Relaxed crystal structures

Sc6Se3S4 (R3), relaxed in revTPSS:
{"group": "R3", "cell": {"a": 9.873, "c": 9.108}, "sites": [["Sc", "9b", 0.155, 0.4368, 0], ["Sc", "9b", 0.8619, 0.5721, 0.9952], ["S", "3a", 0, 0, 0.5028], ["Se", "9b", 0.1444, 0.4332, 0.5032], ["S", "9b", 0.8551, 0.5722, 0.4964]]}
